Relaxed structures: amorphous Hf35Zr29Al20Y16 oxide

A learned potential made each cell by melting and quenching, and DFT then relaxed it at 0 K.

A cell of the glass, with its volume free (Al7Hf12O62Y5Zr10), relaxed in r2SCAN+rVV10:
96
Lattice="10.6281 0 0 0 10.6281 0 0 0 10.6281" pbc="T T T"
O 6.528 9.718 0.019
Zr 0.214 1.864 0.27
Zr 3.381 2.723 0.406
Hf 6.516 3.115 0.7
O 1.51 3.834 0.694
Al 7.694 0.208 0.767
Zr 9.221 4.832 0.854
Hf 4.512 5.832 0.875
Hf 6.964 7.895 0.97
O 2.075 1.379 1.185
Zr 10.191 8.252 1.264
Hf 2.64 8.877 1.515
O 4.978 2.312 1.686
O 8.476 9.393 1.661
O 8.704 6.766 1.767
O 8.064 3.294 1.95
O 0.836 9.814 1.927
O 1.236 7.4 1.975
O 3.544 4.469 2.143
O 6.108 6.216 2.104
O 10.342 1.689 2.232
O 3.799 7.34 2.234
O 6.845 0.565 2.419
Y 1.511 5.336 2.389
O 10.077 4.672 2.727
O 3.422 10.148 2.874
O 6.387 8.481 3.042
Hf 1.433 0.884 3.113
Hf 4.897 0.964 3.198
Al 5.139 7.187 3.487
O 3.057 2.04 3.57
Zr 9.189 2.66 3.661
Zr 7.802 9.773 3.699
O 9.427 8.406 3.94
Hf 3.831 3.869 4.074
Y 8.633 6.131 4.08
O 5.52 2.664 4.268
O 5.01 5.543 4.367
O 2.131 4.964 4.472
O 8.402 1.01 4.61
O 0.385 2.101 4.581
O 8.626 4.085 4.945
O 4.493 8.057 4.928
O 1.437 10.357 4.854
O 4.823 0.332 5.137
O 1.794 7.865 5.542
Zr 3.329 9.49 5.479
O 10.324 6.295 5.562
Zr 10.51 8.414 5.63
O 7.171 6.838 5.689
O 7.585 9.559 5.734
Al 0.484 1.06 6.028
O 3.671 3.412 6.16
Zr 1.744 5.947 6.232
Hf 5.404 2.167 6.254
Hf 5.551 5.69 6.324
O 10.1 10.254 6.448
Al 8.374 0.545 6.453
O 6.29 3.973 6.801
O 1.909 1.314 7.047
O 9.643 1.845 6.981
Y 9.391 3.993 6.969
O 3.635 6.142 7.069
O 6.948 1.374 7.166
Al 2.434 2.95 7.329
O 1.081 4.131 7.265
Hf 7.324 8.314 7.302
O 9.438 8.085 7.505
O 2.962 9.327 7.477
O 4.465 1.146 7.731
O 5.581 9.137 8.045
O 6.202 6.587 8.06
O 0.948 6.515 8.189
O 7.927 10.137 8.199
O 8.897 5.584 8.345
Hf 2.872 0.239 8.799
Y 3.96 7.66 8.752
Y 9.971 10.154 8.771
Hf 6.079 0.314 8.853
Al 9.952 7.034 8.943
O 2.654 3.204 9.072
Al 7.394 5.965 9.181
O 1.044 0.73 9.428
Zr 1.356 4.896 9.474
O 8.106 7.461 9.839
O 10.039 3.536 10.006
O 10.559 8.489 9.963
O 4.202 1.029 10.109
O 2.893 6.052 10.224
O 3.01 9.195 10.202
O 6.997 1.579 10.275
O 5.429 7.242 10.422
O 4.941 4.113 10.501
O 7.401 4.816 10.499
O 9.29 0.575 10.616
O 10.554 6.069 10.574

A cell of the glass, with its volume free (Al6Hf12O62Y6Zr10), relaxed in r2SCAN+rVV10:
96
Lattice="10.6852 0 0 0 10.6852 0 0 0 10.6852" pbc="T T T"
Al 8.061 6.467 0.178
Hf 5.981 1.211 0.298
O 2.194 1.686 0.335
Zr 3.001 3.544 0.671
Hf 0.382 5.702 0.713
O 5.14 2.995 0.818
O 6.474 6.185 0.839
O 4.585 7.894 1.071
O 2.263 9.832 1.209
Zr 8.853 9.932 1.179
O 1.723 7.203 1.35
O 8.442 7.75 1.38
Hf 0.155 2.137 1.54
O 3.815 5.243 1.528
O 4.647 0.373 1.629
O 1.213 4.091 1.865
Al 2.877 0.818 2.019
O 7.011 9.726 2.063
Hf 6.411 7.82 2.153
O 9.37 0.754 2.377
O 6.748 1.622 2.441
O 9.98 5.776 2.387
O 3.292 2.604 2.538
Zr 3.275 8.573 2.473
O 10.22 9.063 2.634
O 9.624 3.171 2.726
O 1.164 0.881 2.766
Hf 5.332 3.174 2.929
Y 2.631 5.248 3.451
Hf 9.298 7.331 3.468
O 5.176 8.702 3.54
O 3.343 10.468 3.532
Zr 5.651 0.093 3.553
O 7.273 6.911 3.664
Al 0.159 10.361 3.697
O 7.141 3.707 3.844
Zr 8.354 1.917 3.875
O 3.119 7.26 3.934
Hf 10.398 4.49 4.073
O 4.491 4.509 4.233
O 4.97 1.818 4.404
O 0.659 6.478 4.367
O 7.393 0.234 4.737
O 1.325 9.466 4.846
O 1.466 3.804 4.887
O 9.073 5.724 4.874
O 10.001 0.667 4.961
O 9.55 8.537 5.09
Al 2.721 10.509 5.2
O 9.458 3.132 5.303
Zr 7.176 5.162 5.322
Y 4.444 7.889 5.522
Y 3.549 2.991 5.753
O 4.308 10.092 5.896
Zr 0.644 7.687 5.975
O 2.111 1.169 6.114
O 5.926 6.554 6.087
Hf 8.905 10.117 6.356
Zr 0.208 2.185 6.488
O 6.48 3.746 6.582
O 2.575 7.866 6.754
O 7.299 8.997 6.954
O 3.863 4.759 7.084
O 0.737 5.925 7.235
O 8.086 5.857 7.197
O 7.722 0.769 7.437
O 10.103 8.65 7.495
Y 5.731 10.663 7.543
O 10.205 0.658 7.622
O 4.456 2.077 7.617
O 1.745 3.067 7.752
Hf 6.77 7.251 7.787
O 9.657 3.145 7.973
O 4.999 8.424 8.016
Zr 2.291 4.993 8.219
Zr 5.576 3.741 8.273
Al 3.293 8.292 8.286
Y 9.685 5.202 8.368
Y 2.748 1.155 8.782
Hf 8.729 1.648 8.966
O 5.898 5.795 9.014
O 2.366 9.612 8.984
Al 9.736 8.305 9.136
O 6.911 2.603 9.408
O 8.167 7.534 9.408
O 3.015 7.028 9.493
O 4.807 0.481 9.552
O 3.887 4.343 9.646
O 0.197 7.091 9.771
O 1.38 4.538 10.078
O 7.752 0.255 10.39
O 10.285 9.463 10.357
O 10.015 1.754 10.532
O 9.218 5.22 10.551
Hf 4.619 6.147 10.585
Hf 1.492 8.618 10.55

A cell of the glass, with its volume free (Al8Hf12O65Y6Zr10), relaxed in r2SCAN+rVV10:
101
Lattice="10.7112 0 0 0 10.7112 0 0 0 10.7112" pbc="T T T"
O 6.601 0.675 0.224
Zr 2.32 1.356 0.222
O 5.487 3.468 0.189
Al 7.396 9.735 0.3
Hf 9.887 1.248 0.398
Al 6.914 2.43 0.419
O 8.531 8.306 0.429
O 1.071 7.924 0.525
O 3.379 10.168 0.48
O 8.202 5.891 0.727
O 8.534 2.927 1.138
O 0.415 4.81 1.088
O 3.652 7.404 1.083
O 0.804 2.104 1.363
O 6.096 9.053 1.395
O 3.726 1.813 1.614
Hf 5.656 7.034 1.765
Zr 2.238 8.785 1.8
Al 8.805 7.122 1.929
Y 5.078 0.167 2.015
O 8.816 0.501 2.025
Hf 4.74 3.484 2.22
O 3.161 4.75 2.208
O 6.422 2.129 2.293
O 5.927 5.132 2.696
O 0.846 10.217 2.658
Hf 0.633 3.651 2.756
O 7.332 7.242 2.927
O 9.796 8.245 2.87
Al 8.113 2.115 2.957
O 9.356 5.686 3.137
O 3.503 10.061 3.276
O 1.806 7.53 3.411
O 9.732 2.779 3.488
O 4.577 7.481 3.468
Zr 9.669 10.101 3.536
O 1.934 2.393 3.691
Zr 3.095 6.061 3.691
Hf 7.57 5.511 4.081
Zr 2.022 0.321 4.19
O 4.58 2.971 4.211
O 1.359 4.946 4.204
O 7.999 0.799 4.407
O 7.442 3.493 4.498
Y 10.672 6.933 4.513
O 10.694 0.522 4.893
Al 5.268 7.963 4.956
O 6.527 9.137 5.07
Hf 2.681 3.35 5.341
O 3.748 5.177 5.45
O 6.355 6.585 5.375
O 9.588 8.997 5.506
Al 6.988 0.019 5.642
Y 9.5 2.291 5.665
O 1.693 9.555 5.65
O 2.721 1.309 5.828
Hf 5.893 2.826 5.774
O 8.887 6.233 5.797
O 5.446 0.821 5.912
O 0.93 3.194 6.227
O 4.038 7.645 6.18
Al 0.086 10.16 6.45
Zr 7.869 7.972 6.469
O 0.871 6.749 6.592
O 7.515 2.012 6.944
O 4.142 3.049 6.976
O 6.419 4.338 7.092
Zr 4.988 5.884 7.068
O 7.666 10.084 7.129
Hf 2.245 8.217 7.179
O 10.407 1.014 7.349
O 9.472 3.809 7.298
Zr 3.849 0.738 7.351
Hf 10.195 5.764 7.717
O 6.396 7.165 7.841
O 0.629 9.239 7.893
Al 7.823 3.608 7.999
O 3.661 9.627 7.979
Hf 0.692 2.63 8.136
O 8.989 7.685 8.138
O 1.02 4.629 8.517
Hf 7.168 0.574 8.723
O 5.225 1.37 8.738
O 2.48 1.668 8.726
O 4.195 5.187 8.751
O 8.256 5.131 8.947
O 2.717 7.383 8.93
Hf 4.281 3.295 9.221
O 7.548 2.552 9.416
O 6.589 9.303 9.454
Zr 7.579 7 9.621
O 10.404 6.327 9.702
O 10.209 2.744 9.786
Y 10.443 8.824 9.786
Y 4.412 8.585 9.852
O 8.789 10.631 9.947
Y 1.964 5.802 10.311
O 2.753 3.441 10.422
O 0.702 0.096 10.501
O 5.798 6.837 10.479
Zr 9.505 4.577 10.668

A cell of the glass, with its volume free (Al7Hf13O64Y5Zr10), relaxed in r2SCAN+rVV10:
99
Lattice="10.9483 0 0 0 10.9483 0 0 0 10.9483" pbc="T T T"
O 9.639 8.257 0.089
O 9.747 2.193 0.297
O 2.354 1.812 0.451
O 4.093 10.616 0.554
Zr 6.284 3.598 0.738
O 10.922 10.461 0.901
O 8.142 4.261 0.995
O 5.553 1.733 1.059
Hf 1.708 3.728 1.129
O 5.118 5.407 1.205
Hf 2.93 9.005 1.267
O 10.868 4.803 1.443
O 1.083 8.081 1.399
Hf 3.809 1.26 1.961
Zr 9.546 3.121 2.032
Zr 9.862 8.984 2.029
O 2.403 5.456 2.099
O 8.186 9.97 2.066
Al 0.66 0.513 2.202
O 3.38 3.23 2.309
O 0.532 2.287 2.36
O 9.635 6.916 2.42
O 2.288 10.763 2.378
O 4.094 8.115 2.527
Hf 0.731 6.419 2.577
O 6.017 3.742 2.737
O 8.521 1.778 3.094
Zr 4.327 4.899 3.063
O 10.581 10.592 3.425
O 4.573 1.242 3.744
O 6.504 6.673 3.69
O 8.821 4.581 3.814
Zr 8.241 10.848 3.865
Hf 8.412 6.604 4.067
O 0.891 8.017 4.08
Zr 5.082 8.068 4.217
O 6.368 9.693 4.167
O 9.109 8.654 4.293
O 0.648 5.406 4.399
Y 7.002 3.365 4.586
O 3.5 6.37 4.673
O 7.012 1.164 5.033
O 5.039 4.348 4.985
Zr 5.25 0.177 5.171
Hf 10.771 9.488 5.201
O 3.833 9.551 5.209
Zr 1.617 6.694 5.599
Y 10.103 4.336 5.783
O 9.322 10.912 5.833
O 8.735 6.152 6.008
O 8.529 2.885 6.158
O 5.386 7.466 6.15
O 1.226 10.768 6.238
Al 2.917 10.327 6.504
O 3.873 0.875 6.552
Zr 4.679 5.527 6.608
O 0.578 8.215 6.59
O 0.475 2.973 6.809
Hf 7.91 1.169 6.93
O 0.329 5.748 7.107
O 6.427 10.519 7.056
O 6.53 5.068 7.304
O 2.776 6.318 7.354
O 6.222 2.354 7.529
O 3.893 3.804 7.541
Hf 0.382 1.168 7.562
Al 4.392 2.11 7.735
Al 8.036 6.037 7.688
Hf 5.672 8.748 7.685
O 7.39 7.77 7.833
O 3.491 9.312 7.852
Al 10.749 7.357 7.955
Y 1.813 4.205 8.147
O 9.414 1.425 8.314
O 2.163 1.872 8.358
O 9.988 9.116 8.509
Al 6.852 3.721 8.632
O 4.809 6.908 8.625
O 8.413 4.562 8.816
O 9.341 6.757 8.781
Hf 2.933 7.744 9.025
O 4.468 1.136 9.215
O 0.676 0.201 9.316
O 0.967 7.474 9.298
Zr 8.187 8.624 9.561
O 6.075 9.106 9.657
Hf 2.654 0.595 9.909
O 5.78 4.538 9.873
Al 8.822 1.443 10.005
O 7.231 2.312 9.967
Hf 0.232 9.333 10.134
O 8.219 10.703 10.072
O 1.718 4.37 10.244
O 2.285 9.48 10.206
Y 6.048 0.27 10.453
Hf 5.485 6.489 10.515
Y 9.255 5.679 10.702
O 7.401 6.947 10.676
O 3.72 7.525 10.868

A cell of the glass, with its volume free (Al7Hf12O64Y5Zr11), relaxed in r2SCAN+rVV10:
99
Lattice="10.6327 0 0 0 10.6327 0 0 0 10.6327" pbc="T T T"
O 6.479 10.155 0.027
O 4.938 4.258 0.062
O 10.318 1.869 0.32
Hf 0.725 5.876 0.399
Al 9.692 8.911 0.395
O 2.663 6.874 0.457
O 5.008 7.863 0.549
O 7.346 2.904 0.672
Zr 4.675 9.942 0.881
Zr 1.136 0.563 1.082
Hf 9.312 3.301 1.17
Hf 6.396 4.781 1.301
O 8.196 8.412 1.389
O 3.001 2.596 1.741
O 2.974 10.595 1.776
O 0.052 9.541 1.872
O 0.275 4.347 1.982
O 5.543 0.926 2.074
Hf 3.749 7.031 2.136
O 0.281 6.705 2.232
O 8.288 4.971 2.288
O 5.43 6.032 2.497
O 0.932 1.574 2.874
O 8.86 2.422 2.939
O 4.923 8.768 2.882
O 5.804 3.55 3.014
O 2.973 5.238 2.968
Zr 1.77 3.537 3.113
Zr 3.859 1.244 3.243
O 2.528 8.137 3.324
Zr 6.952 1.831 3.42
Hf 0.553 8.313 3.428
Hf 9.749 5.476 3.464
Y 7.329 8.75 3.617
O 8.002 0.127 3.8
O 9.26 7.468 3.988
Zr 4.675 4.816 4.251
Y 10.007 1.207 4.433
O 3.303 2.923 4.37
O 0.153 3.871 4.476
Al 3.894 8.682 4.513
O 3.272 10.458 4.544
O 5.448 1.217 4.714
O 0.28 9.805 4.768
O 6.441 5.787 4.878
O 4.03 6.717 5.047
O 0.816 6.939 5.21
O 7.596 2.89 5.353
O 9.015 5.323 5.503
O 5.392 9.075 5.479
O 1.399 1.596 5.651
Al 7.406 4.627 5.705
O 7.997 8.732 5.821
Al 5.204 0.111 6.082
O 4.819 3.843 6.106
O 2.183 4.674 6.117
O 2.864 8.596 6.076
Zr 1.778 10.305 6.061
Zr 9.581 7.35 6.153
Hf 2.959 2.794 6.537
Hf 2.482 6.66 6.486
Zr 0.154 4.212 6.567
Y 6.02 7.229 6.677
O 9.339 0.74 6.76
O 6.654 0.247 7.105
O 3.788 0.736 7.122
Hf 7.737 2.038 7.219
O 6.811 4.986 7.366
O 10.308 8.854 7.415
O 10.52 5.912 7.544
Hf 8.351 9.683 7.617
O 1.217 2.932 7.725
O 9.205 3.391 7.714
O 8.109 7.274 7.688
Al 5.212 4.233 7.82
O 4.253 6.045 7.823
O 1.644 10.341 8.091
O 3.755 3.333 8.339
O 2.072 7.567 8.357
O 6.319 2.779 8.484
Y 8.566 5.416 8.747
O 5.703 8.128 8.688
Y 0.007 1.444 8.78
Al 3.207 0.362 8.91
Al 0.779 8.775 8.86
O 8.24 1.015 9.029
Zr 3.846 7.438 9.403
O 8.534 9.013 9.535
O 3.499 9.457 9.786
O 2.072 1.374 9.949
O 4.553 1.157 9.999
Hf 6.561 1.498 10.077
O 0.2 10.057 10.081
O 0.016 7.579 10.158
O 1.896 4.472 10.305
Zr 3.288 3.147 10.357
O 9.733 4.766 10.421
O 7.145 6.041 10.443
Hf 6.979 8.073 10.368

A cell of the glass, with its volume free (Al7Hf12O65Y7Zr10), relaxed in r2SCAN+rVV10:
101
Lattice="10.9473 0 0 0 10.9473 0 0 0 10.9473" pbc="T T T"
O 0.578 4.811 0.088
Al 0.816 6.724 0.111
O 3.962 3.984 0.297
O 7.459 6.23 0.373
Hf 6.059 7.613 0.532
Y 5.871 0.11 0.554
Hf 9.014 1.8 0.552
O 10.092 7.303 0.744
O 1.276 10.239 0.705
O 8.676 3.684 0.936
Al 3.533 5.547 0.875
Hf 10.525 9.116 1.394
O 4.692 6.662 1.456
O 7.525 1.077 1.726
O 1.384 7.8 1.677
O 6.151 9.216 1.734
Al 1.012 4.283 1.755
Y 2.957 9.506 1.97
O 10.199 1.182 2.134
Y 8.823 5.759 2.086
O 4.334 0.264 2.277
O 2.452 5.279 2.295
O 1.504 2.771 2.383
O 8.909 9.548 2.571
O 10.896 5.248 2.786
O 7.289 7.239 2.796
Al 0.771 1.396 3.11
Al 7.243 9.004 3.081
Hf 8.648 0.515 3.317
O 1.217 10.617 3.255
Hf 1.137 6.783 3.453
O 7.524 4.808 3.644
O 5.379 2.949 3.823
O 10.385 7.731 3.814
O 6.768 10.752 3.842
Zr 4.809 0.984 4.082
Y 3.427 4.111 4.071
O 2.494 8.574 4.167
O 8.707 2.187 4.364
O 4.744 6.112 4.374
O 3.049 1.759 4.501
Zr 6.7 6.438 4.639
O 0.32 1.633 4.826
Al 1.497 9.923 4.848
Hf 7.124 3.311 4.871
O 7.358 8.601 4.861
O 2.038 6.035 5.061
O 9.046 10.692 5.258
Zr 9.366 8.275 5.54
O 4.734 10.329 5.547
O 8.633 6.359 5.577
Y 3.761 7.532 5.77
O 6.346 1.562 5.855
Al 1.771 1.893 5.891
O 2.199 3.613 5.856
O 0.299 9.153 5.874
Zr 7.023 10.534 5.973
O 2.13 0.06 6.142
Hf 9.702 1.737 6.225
O 6.424 4.676 6.15
O 8.778 3.517 6.421
O 5.958 7.273 6.598
Hf 1.968 5.21 7.011
O 3.899 5.654 7.05
O 0.418 2.165 7.363
Zr 9.124 5.358 7.354
O 9.977 7.411 7.383
O 7.999 9.178 7.389
Hf 3.744 10.768 7.366
O 8.3 0.871 7.492
O 2.088 7.367 7.484
O 3.967 1.749 7.704
O 0.129 5.032 7.755
Hf 5.666 5.494 7.785
O 4.208 8.759 7.815
Zr 0.524 8.588 7.865
O 5.907 10.574 7.862
Y 6.267 1.794 8.213
Zr 6.217 8.491 8.266
O 10.503 10.33 8.442
O 7.555 6.021 8.466
O 2.307 4.088 8.685
O 2.251 10.056 8.76
O 5.69 3.832 8.951
O 9.278 4.017 9.077
Zr 8.566 10.457 9.105
Hf 0.362 3.447 9.173
O 5.235 7.037 9.465
Zr 3.129 8.112 9.52
Hf 3.641 2.842 9.686
O 0.906 8.044 9.825
Zr 0.82 0.185 9.955
O 7.641 1.147 10.038
O 10.396 1.786 10.038
O 1.889 1.918 9.999
O 7.057 9.207 10.03
O 4.923 1.351 10.056
Y 7.519 4.492 10.196
O 2.603 6.46 10.631
O 4.109 9.123 10.936
O 9.72 10.325 10.889
